Relaxed structures from a DFT study of a vacancy of Ga in GaP (F-43m)

They can include metastable forms, forms that only their symmetry keeps from distorting, and reference structures, such as a clean host or a free molecule. Many lattices were held, and may come from another functional. Learned potentials proposed many of the starting structures, and made any amorphous part.

A supercell with the defect (107 Ga and 108 P atoms, charge -2, net moment 1 μB), relaxed in HSE06:
215
Lattice="0 0 16.3558 0 16.3559 0 -16.3559 0 0" pbc="T T T"
Ga -10.901 0 -0.001
Ga -0.001 -0.001 0.001
Ga -13.624 2.732 0.001
Ga -8.173 2.73 0.003
Ga -2.727 2.726 0.001
Ga -10.885 5.472 0.02
Ga -5.449 5.452 0.009
Ga 0.001 5.455 -0.001
Ga -13.623 8.185 0.004
Ga -8.179 8.176 0.028
Ga -2.746 8.171 0.019
Ga -10.903 10.907 0.011
Ga -5.475 10.88 0.032
Ga -0.007 10.9 0.008
Ga -13.63 13.628 0.002
Ga -8.186 13.614 0.016
Ga -2.735 13.621 0.009
Ga -5.456 16.349 0.006
P -14.992 1.365 1.361
P -9.539 1.36 1.36
P -4.089 1.359 1.363
P -12.263 4.093 1.362
P -6.816 4.087 1.358
P -1.362 4.091 1.36
P -14.993 6.818 1.361
P -9.537 6.819 1.39
P -4.114 6.823 1.387
P -12.263 9.538 1.362
P -6.83 9.53 1.401
P -1.374 9.54 1.371
P -9.533 12.25 1.381
P -14.996 12.266 1.364
P -4.098 12.259 1.371
P -12.266 14.994 1.361
P -6.815 14.983 1.37
P -1.365 14.99 1.364
Ga -13.629 -0.001 2.726
Ga -10.893 2.732 2.727
Ga -5.449 2.736 2.723
Ga 0 2.729 2.726
Ga -13.618 5.466 2.728
Ga -2.737 5.453 2.723
Ga -0.002 8.179 2.731
Ga -13.616 10.906 2.724
Ga -10.903 13.619 2.723
Ga -5.475 13.599 2.749
Ga -0.007 13.622 2.73
Ga -2.732 16.349 2.73
Ga -8.177 16.353 2.731
Ga -8.098 5.508 2.769
Ga -5.55 8.106 2.82
Ga -10.834 8.267 2.776
Ga -8.257 10.82 2.812
Ga -2.76 10.88 2.75
P -12.264 1.363 4.085
P -6.814 1.368 4.087
P -1.363 1.361 4.088
P -14.99 4.095 4.085
P -9.522 4.095 4.062
P -4.087 4.09 4.091
P -12.254 6.838 4.064
P -1.37 6.818 4.089
P -14.987 9.542 4.088
P -4.131 9.528 4.104
P -6.829 12.23 4.1
P -12.263 12.268 4.092
P -1.374 12.259 4.09
P -14.996 14.991 4.088
P -9.538 14.986 4.089
P -4.096 14.984 4.089
P -6.968 6.9 4.234
P -9.434 9.398 4.233
Ga 0 0 5.449
Ga -13.62 2.736 5.447
Ga -2.73 2.732 5.446
Ga -10.874 5.48 5.405
Ga -5.502 5.512 5.37
Ga -0.004 5.458 5.447
Ga -10.834 10.854 5.364
Ga -13.623 13.625 5.444
Ga -10.899 16.352 5.447
Ga -8.177 2.743 5.451
Ga -13.612 8.179 5.451
Ga -2.755 8.176 5.454
Ga -5.544 10.817 5.528
Ga -0.003 10.899 5.451
Ga -8.179 13.602 5.454
Ga -2.744 13.613 5.46
Ga -5.457 16.354 5.451
P -6.964 9.402 6.724
P -14.988 1.368 6.811
P -9.536 1.363 6.81
P -4.087 1.362 6.813
P -12.246 4.108 6.798
P -6.792 4.096 6.796
P -1.367 4.095 6.813
P -14.992 6.821 6.809
P -9.537 6.81 6.816
P -4.12 6.821 6.809
P -1.37 9.541 6.812
P -12.254 9.565 6.792
P -9.537 12.241 6.811
P -4.111 12.247 6.808
P -14.993 12.269 6.812
P -12.263 14.99 6.814
P -6.815 14.987 6.813
P -1.365 14.99 6.811
Ga -10.872 8.223 8.147
Ga -5.502 8.264 8.115
Ga -8.095 10.861 8.118
Ga -13.621 0.003 8.171
Ga -2.724 0.002 8.175
Ga -16.354 2.736 8.171
Ga -10.891 2.74 8.166
Ga -5.454 2.734 8.166
Ga -13.615 5.465 8.164
Ga -8.135 5.475 8.154
Ga -2.748 5.473 8.157
Ga -0.004 8.182 8.172
Ga -13.618 10.901 8.164
Ga -2.737 10.908 8.177
Ga -16.354 13.631 8.175
Ga -10.884 13.61 8.158
Ga -5.448 13.621 8.178
Ga -8.174 16.352 8.173
P -12.259 1.373 9.533
P -6.811 1.364 9.537
P -1.358 1.368 9.537
P -14.983 4.098 9.532
P -9.525 4.105 9.525
P -4.089 4.093 9.536
P -12.245 6.831 9.52
P -6.792 6.836 9.531
P -1.367 6.816 9.535
P -14.99 9.545 9.536
P -4.088 9.54 9.54
P -9.52 9.567 9.532
P -12.263 12.268 9.537
P -6.816 12.272 9.541
P -1.361 12.269 9.539
P -14.989 14.998 9.537
P -9.54 14.99 9.536
P -4.085 14.996 9.54
Ga -16.354 0.003 10.9
Ga -10.898 0.003 10.896
Ga -5.452 0 10.902
Ga -13.624 2.732 10.898
Ga -8.174 2.734 10.896
Ga -2.728 2.733 10.897
Ga -16.354 5.459 10.894
Ga -10.891 5.463 10.89
Ga -5.455 5.465 10.894
Ga -13.62 8.182 10.894
Ga -8.177 8.179 10.887
Ga -2.73 8.185 10.898
Ga -10.892 10.902 10.895
Ga -5.449 10.908 10.893
Ga 0 10.904 10.901
Ga -13.624 13.629 10.898
Ga -8.172 13.628 10.9
Ga -2.727 13.629 10.904
P -14.989 1.367 12.262
P -9.537 1.367 12.263
P -4.087 1.365 12.265
P -12.259 4.097 12.257
P -6.811 4.093 12.264
P -1.359 4.093 12.262
P -14.989 6.818 12.261
P -9.536 6.82 12.266
P -4.087 6.817 12.267
P -12.263 9.545 12.266
P -6.814 9.543 12.262
P -1.363 9.542 12.269
P -14.991 12.269 12.265
P -9.539 12.269 12.268
P -4.089 12.267 12.271
P -12.264 14.997 12.263
P -6.814 14.993 12.27
P -1.361 14.995 12.266
Ga -13.627 0.002 13.627
Ga -8.176 0 13.63
Ga -2.728 -0.001 13.63
Ga -16.354 2.73 13.627
Ga -10.898 2.734 13.627
Ga -5.452 2.729 13.63
Ga -13.621 5.458 13.627
Ga -8.174 5.457 13.633
Ga -2.725 5.455 13.628
Ga -10.899 8.182 13.633
Ga -5.457 8.179 13.632
Ga -0.001 8.181 13.631
Ga -13.629 10.904 13.631
Ga -8.177 10.899 13.633
Ga -2.732 10.9 13.637
Ga -10.901 13.631 13.629
Ga -5.456 13.623 13.637
Ga -0.001 13.628 13.631
P -12.264 1.367 14.989
P -6.814 1.36 14.992
P -1.361 1.363 14.991
P -14.989 4.092 14.988
P -9.54 4.093 14.996
P -4.086 4.09 14.991
P -12.263 6.816 14.996
P -6.815 6.817 14.998
P -1.367 6.818 14.997
P -14.995 9.542 14.994
P -9.538 9.541 15
P -4.096 9.541 15.003
P -12.266 12.269 14.992
P -6.815 12.26 15.003
P -1.365 12.266 14.996
P -14.992 14.994 14.991
P -9.537 14.99 14.995
P -4.09 14.99 14.995
